Relaxed structures: Pm-3m PrB6(111) on I41/amd YPO4(110)

1 cell of PrB6(111) on 1 of YPO4(110), with [1-10] along [1-1-1]; the film is strained by +3.0% and −4.2% in the plane and +0.4% along its normal. The learned potential PET-MAD placed the film on the substrate, for up to three pairs of terminations. DFT then relaxed up to 6 Å on each side of the interface, with the rest of the substrate held and the rest of the film rigid, and the same atoms of each slab alone.

The interface (30 B, 32 O, 8 P, 5 Pr and 8 Y atoms), relaxed in r2SCAN+rVV10:
83
Lattice="5.7099 0 0 -2.5345 5.1166 0 0 0 44.8" pbc="T T F"
O 4.504 1.251 6.944
O -1.315 3.855 6.933
P 4.443 2.556 7.736
Y 0.317 5.115 7.94
O 3.165 2.28 8.627
O 0.002 2.838 8.639
O 1.24 0.347 9.45
O 1.929 4.772 9.455
P 5.708 0.001 10.296
Y 1.588 2.558 10.267
O -0.208 1.264 11.145
O 3.384 3.852 11.141
O 2.641 1.261 11.862
O 0.535 3.855 11.863
P 2.855 0 12.719
Y -1.267 2.558 12.719
O 4.082 0.364 13.57
O -0.907 4.753 13.57
O 0.36 2.194 14.294
O 2.815 2.922 14.294
Y 0 0 15.145
P 1.588 2.558 15.145
O 1.806 1.297 15.995
O 1.369 3.82 15.995
O 4.661 1.297 16.719
O -1.486 3.82 16.719
Y 2.855 0 17.57
P -1.267 2.558 17.57
O 3.215 2.194 18.421
O -0.04 2.922 18.421
O 1.227 0.364 19.145
O 1.948 4.753 19.145
P 0 0 19.996
Y 1.588 2.558 19.996
O -0.219 1.264 20.847
O 3.397 3.852 20.845
O 2.627 1.259 21.592
O 0.556 3.857 21.599
Y 4.441 2.559 22.42
P 2.857 0.001 22.456
O 4.079 0.39 23.309
O -0.909 4.735 23.298
O 0.339 2.159 24.006
O 2.815 2.981 23.988
P 1.589 2.551 24.825
Y -2.523 5.113 24.897
O 1.879 1.296 25.643
O 1.289 3.818 25.66
B 1.82 3.973 27.286
B 3.486 3.992 27.52
B 5.262 0.292 27.558
Pr 2.55 1.048 27.978
B 0.684 3.241 28.304
B -0.251 1.733 28.361
B -1.046 3.285 28.374
B -1.042 2.279 29.827
B 0.698 2.251 29.785
B -0.086 3.789 29.8
Pr 2.859 4.496 30.28
B 2.599 0.024 30.787
B 3.532 1.546 30.81
B 1.79 1.571 30.807
B 1.75 0.538 32.236
B 3.491 0.515 32.221
B 2.682 2.054 32.245
Pr -0.092 2.727 32.706
B 2.827 3.41 33.215
B -1.932 4.914 33.215
B 2.054 4.954 33.23
B 5.479 0.326 34.665
B 1.998 3.931 34.666
B 3.731 3.898 34.655
Pr 2.675 1.007 35.097
B -0.09 1.696 35.64
B 0.833 3.195 35.641
B -0.878 3.217 35.664
B -0.897 2.204 37.136
B 0.801 2.181 37.108
B 0.02 3.686 37.14
Pr 2.929 4.386 37.463
B 2.727 0.026 37.88
B 1.988 1.44 37.877
B 3.586 1.405 37.883

The strained slab of Pm-3m PrB6(111) alone (30 B and 5 Pr atoms), relaxed in r2SCAN+rVV10:
35
Lattice="5.7099 0 0 -2.5345 5.1166 0 0 0 24" pbc="T T F"
B 5.266 0.331 6.833
B 3.486 4.027 6.815
B 1.877 4.066 6.833
Pr 2.539 1.063 7.336
B -0.266 1.77 7.622
B -1.057 3.301 7.649
B 0.666 3.268 7.622
B 0.64 2.244 9.075
B -1.095 2.275 9.097
B -0.151 3.788 9.098
Pr 2.786 4.463 9.627
B 2.537 0.018 10.08
B 3.477 1.54 10.079
B 1.727 1.569 10.098
B 1.695 0.54 11.523
B 3.436 0.517 11.503
B 2.629 2.059 11.523
Pr -0.145 2.73 11.986
B 2.775 3.414 12.494
B -1.984 4.917 12.495
B 2.002 4.957 12.51
B 5.426 0.33 13.944
B 1.945 3.934 13.945
B 3.679 3.901 13.934
Pr 2.623 1.01 14.377
B -0.142 1.7 14.919
B -0.93 3.22 14.943
B 0.781 3.198 14.921
B -0.95 2.207 16.415
B 0.749 2.184 16.388
B -0.032 3.689 16.419
Pr 2.877 4.389 16.742
B 2.675 0.029 17.159
B 1.936 1.444 17.156
B 3.534 1.408 17.162
